Relaxed structures from a DFT study of the reaction GaCH3(g) → GaCH3* (adsorption of a growth species) on clean GaN(10-10)

They can include metastable forms and reference structures, such as a clean host or a free molecule. Learned potentials proposed many of the starting structures, and made any amorphous part.

A slab (Ga48H16N48), relaxed in r2SCAN+rVV10 with the first 48 atoms held:
112
Lattice="12.7076 0 0 0 10.3482 0 0 0 25" pbc="T T F"
H 0 4.658 6
H 3.177 4.658 6
H 6.354 4.658 6
H 9.531 4.658 6
H 0 9.832 6
H 3.177 9.832 6
H 6.354 9.832 6
H 9.531 9.832 6
H 0 2.281 6.529
H 3.177 2.281 6.529
H 6.354 2.281 6.529
H 9.531 2.281 6.529
H 0 7.455 6.529
H 3.177 7.455 6.529
H 6.354 7.455 6.529
H 9.531 7.455 6.529
Ga 0 0 7.483
Ga 3.177 0 7.483
Ga 6.354 0 7.483
Ga 9.531 0 7.483
N 0 1.949 7.483
N 3.177 1.949 7.483
N 6.354 1.949 7.483
N 9.531 1.949 7.483
Ga 0 5.174 7.483
Ga 3.177 5.174 7.483
Ga 6.354 5.174 7.483
Ga 9.531 5.174 7.483
N 0 7.123 7.483
N 3.177 7.123 7.483
N 6.354 7.123 7.483
N 9.531 7.123 7.483
Ga 1.589 2.587 8.4
Ga 4.765 2.587 8.4
Ga 7.942 2.587 8.4
Ga 11.119 2.587 8.4
N 1.589 4.536 8.4
N 4.765 4.536 8.4
N 7.942 4.536 8.4
N 11.119 4.536 8.4
Ga 1.589 7.761 8.4
Ga 4.765 7.761 8.4
Ga 7.942 7.761 8.4
Ga 11.119 7.761 8.4
N 1.589 9.71 8.4
N 4.765 9.71 8.4
N 7.942 9.71 8.4
N 11.119 9.71 8.4
N 1.589 1.923 10.221
N 4.765 1.923 10.221
N 7.942 1.924 10.221
N 11.119 1.923 10.221
Ga 1.588 5.133 10.246
Ga 4.765 5.133 10.246
Ga 7.942 5.133 10.246
Ga 11.119 5.133 10.246
N 1.588 7.098 10.221
N 4.765 7.097 10.221
N 7.942 7.098 10.221
N 11.119 7.098 10.221
Ga 1.588 10.307 10.246
Ga 4.765 10.307 10.246
Ga 7.942 10.307 10.246
Ga 11.119 10.307 10.246
Ga 0 2.586 11.107
Ga 3.177 2.586 11.107
Ga 6.354 2.586 11.107
Ga 9.531 2.586 11.107
Ga 0 7.76 11.107
Ga 3.177 7.76 11.107
Ga 6.354 7.761 11.107
Ga 9.531 7.761 11.108
N 0 4.521 11.163
N 3.177 4.521 11.163
N 6.354 4.521 11.163
N 9.531 4.522 11.163
N 0 9.696 11.163
N 3.177 9.696 11.163
N 6.354 9.696 11.163
N 9.531 9.696 11.163
N 0 1.903 12.997
N 3.177 1.903 12.997
N 6.354 1.903 12.998
N 9.531 1.903 12.997
N 0 7.077 12.998
N 3.177 7.077 12.997
N 6.354 7.077 12.997
N 9.531 7.077 12.997
Ga 0 5.131 13.087
Ga 3.177 5.131 13.087
Ga 6.354 5.131 13.087
Ga 9.531 5.131 13.087
Ga 0 10.305 13.087
Ga 3.177 10.305 13.087
Ga 6.354 10.305 13.087
Ga 9.531 10.305 13.087
Ga 1.588 2.724 13.637
Ga 4.765 2.724 13.637
Ga 7.942 2.724 13.637
Ga 11.119 2.724 13.637
Ga 1.588 7.898 13.636
Ga 4.765 7.898 13.636
Ga 7.942 7.898 13.637
Ga 11.119 7.898 13.637
N 1.589 4.514 13.891
N 4.765 4.514 13.89
N 7.942 4.514 13.89
N 11.119 4.514 13.89
N 1.589 9.688 13.89
N 4.765 9.688 13.89
N 7.942 9.688 13.89
N 11.119 9.688 13.89

A slab (CGa49H19N48), relaxed in r2SCAN+rVV10 with the first 48 atoms held:
117
Lattice="12.7076 0 0 0 10.3482 0 0 0 25" pbc="T T F"
H 0 4.658 6
H 3.177 4.658 6
H 6.354 4.658 6
H 9.531 4.658 6
H 0 9.832 6
H 3.177 9.832 6
H 6.354 9.832 6
H 9.531 9.832 6
H 0 2.281 6.529
H 3.177 2.281 6.529
H 6.354 2.281 6.529
H 9.531 2.281 6.529
H 0 7.455 6.529
H 3.177 7.455 6.529
H 6.354 7.455 6.529
H 9.531 7.455 6.529
Ga 0 0 7.483
Ga 3.177 0 7.483
Ga 6.354 0 7.483
Ga 9.531 0 7.483
N 0 1.949 7.483
N 3.177 1.949 7.483
N 6.354 1.949 7.483
N 9.531 1.949 7.483
Ga 0 5.174 7.483
Ga 3.177 5.174 7.483
Ga 6.354 5.174 7.483
Ga 9.531 5.174 7.483
N 0 7.123 7.483
N 3.177 7.123 7.483
N 6.354 7.123 7.483
N 9.531 7.123 7.483
Ga 1.589 2.587 8.4
Ga 4.765 2.587 8.4
Ga 7.942 2.587 8.4
Ga 11.119 2.587 8.4
N 1.589 4.536 8.4
N 4.765 4.536 8.4
N 7.942 4.536 8.4
N 11.119 4.536 8.4
Ga 1.589 7.761 8.4
Ga 4.765 7.761 8.4
Ga 7.942 7.761 8.4
Ga 11.119 7.761 8.4
N 1.589 9.71 8.4
N 4.765 9.71 8.4
N 7.942 9.71 8.4
N 11.119 9.71 8.4
N 1.589 1.923 10.221
N 4.776 1.928 10.221
N 7.942 1.925 10.214
N 11.109 1.928 10.221
Ga 1.589 5.13 10.246
Ga 4.768 5.127 10.248
Ga 7.942 5.128 10.245
Ga 11.116 5.127 10.248
N 1.588 7.099 10.223
N 4.764 7.097 10.222
N 7.942 7.095 10.217
N 11.12 7.097 10.222
Ga 4.763 10.318 10.24
Ga 7.942 10.321 10.23
Ga 11.122 10.318 10.24
Ga 1.588 10.309 10.25
Ga 3.183 2.583 11.106
Ga 6.377 2.599 11.139
Ga 9.507 2.599 11.139
Ga 12.702 2.583 11.105
Ga 6.356 7.741 11.103
Ga 9.529 7.74 11.103
Ga -0.001 7.762 11.106
Ga 3.178 7.762 11.106
N 0 4.521 11.162
N 3.177 4.521 11.162
N 6.357 4.535 11.164
N 9.528 4.535 11.164
N 3.182 9.698 11.172
N 6.365 9.681 11.156
N 9.52 9.68 11.155
N 12.702 9.698 11.172
Ga 6.311 -0.001 13.004
N 0.005 1.905 13
N 3.172 1.905 13
N 6.357 1.919 12.974
N 9.528 1.919 12.973
N 3.181 7.082 12.998
N 6.367 7.078 13.009
N 9.518 7.078 13.009
N 12.704 7.082 12.998
Ga 9.574 10.347 13.002
Ga 3.183 5.13 13.085
Ga 6.392 5.087 13.106
Ga 9.492 5.087 13.105
Ga 12.701 5.13 13.085
Ga 0 10.312 13.1
Ga 3.177 10.311 13.1
Ga 1.589 2.734 13.633
Ga 4.777 2.725 13.617
Ga 11.108 2.725 13.616
Ga 1.588 7.895 13.635
Ga 4.769 7.894 13.633
Ga 11.115 7.895 13.633
Ga 7.942 7.879 13.652
N 1.589 4.525 13.889
N 4.769 4.516 13.886
N 7.942 4.458 13.924
N 11.116 4.516 13.886
N 1.588 9.685 13.903
N 4.785 9.691 13.904
N 7.942 9.722 13.935
N 11.099 9.691 13.904
Ga 7.943 2.589 14.052
Ga 7.953 0.577 15.527
H 8.004 8.834 17.005
C 7.985 9.908 17.198
H 7.106 10.144 17.8
H 8.868 10.177 17.781

A slab (CGa49H19N48), relaxed in r2SCAN+rVV10 with the first 48 atoms held:
117
Lattice="12.7076 0 0 0 10.3482 0 0 0 25" pbc="T T F"
H 0 4.658 6
H 3.177 4.658 6
H 6.354 4.658 6
H 9.531 4.658 6
H 0 9.832 6
H 3.177 9.832 6
H 6.354 9.832 6
H 9.531 9.832 6
H 0 2.281 6.529
H 3.177 2.281 6.529
H 6.354 2.281 6.529
H 9.531 2.281 6.529
H 0 7.455 6.529
H 3.177 7.455 6.529
H 6.354 7.455 6.529
H 9.531 7.455 6.529
Ga 0 0 7.483
Ga 3.177 0 7.483
Ga 6.354 0 7.483
Ga 9.531 0 7.483
N 0 1.949 7.483
N 3.177 1.949 7.483
N 6.354 1.949 7.483
N 9.531 1.949 7.483
Ga 0 5.174 7.483
Ga 3.177 5.174 7.483
Ga 6.354 5.174 7.483
Ga 9.531 5.174 7.483
N 0 7.123 7.483
N 3.177 7.123 7.483
N 6.354 7.123 7.483
N 9.531 7.123 7.483
Ga 1.589 2.587 8.4
Ga 4.765 2.587 8.4
Ga 7.942 2.587 8.4
Ga 11.119 2.587 8.4
N 1.589 4.536 8.4
N 4.765 4.536 8.4
N 7.942 4.536 8.4
N 11.119 4.536 8.4
Ga 1.589 7.761 8.4
Ga 4.765 7.761 8.4
Ga 7.942 7.761 8.4
Ga 11.119 7.761 8.4
N 1.589 9.71 8.4
N 4.765 9.71 8.4
N 7.942 9.71 8.4
N 11.119 9.71 8.4
N 1.589 1.925 10.223
N 4.773 1.929 10.224
N 7.942 1.923 10.214
N 11.112 1.929 10.224
Ga 4.763 5.129 10.243
Ga 7.942 5.136 10.236
Ga 11.121 5.129 10.243
N 1.589 7.096 10.222
N 4.764 7.094 10.219
N 7.942 7.098 10.22
N 11.12 7.094 10.219
Ga 1.588 10.307 10.246
Ga 4.765 10.314 10.243
Ga 7.942 10.31 10.243
Ga 11.12 10.314 10.244
Ga 1.588 5.13 10.251
Ga 3.182 2.584 11.107
Ga 6.375 2.576 11.133
Ga 9.51 2.576 11.134
Ga 12.703 2.584 11.108
Ga 0 7.759 11.107
Ga 3.177 7.76 11.107
Ga 6.351 7.768 11.099
Ga 9.534 7.768 11.098
N 3.18 4.521 11.173
N 6.359 4.518 11.156
N 9.526 4.518 11.156
N 12.705 4.521 11.173
N -0.001 9.696 11.164
N 3.178 9.696 11.164
N 6.352 9.697 11.156
N 9.533 9.697 11.157
N 3.179 1.906 13.001
N 6.368 1.904 12.992
N 9.517 1.904 12.992
N 12.706 1.906 13.001
Ga 6.346 5.133 13.033
Ga 9.539 5.133 13.033
N 0 7.073 13
N 3.178 7.073 13
N 6.347 7.081 12.986
N 9.537 7.081 12.986
Ga 3.183 5.126 13.101
Ga 12.702 5.126 13.1
Ga 0 10.306 13.088
Ga 3.176 10.307 13.087
Ga 6.348 10.309 13.078
Ga 9.537 10.31 13.079
Ga 1.588 2.723 13.637
Ga 4.782 2.711 13.63
Ga 11.103 2.71 13.63
Ga 1.588 7.896 13.634
Ga 4.764 7.903 13.631
Ga 7.943 7.898 13.616
Ga 11.121 7.902 13.631
Ga 7.942 2.527 13.941
N 1.589 4.514 13.903
N 4.786 4.508 13.904
N 7.942 4.539 13.855
N 11.098 4.508 13.904
N 1.588 9.687 13.891
N 4.764 9.69 13.894
N 7.942 9.686 13.872
N 11.121 9.69 13.895
Ga 7.94 4.026 15.764
H 8.87 6.096 16.832
H 7.096 6.167 16.762
C 7.95 5.531 17.009
H 7.898 5.252 18.058
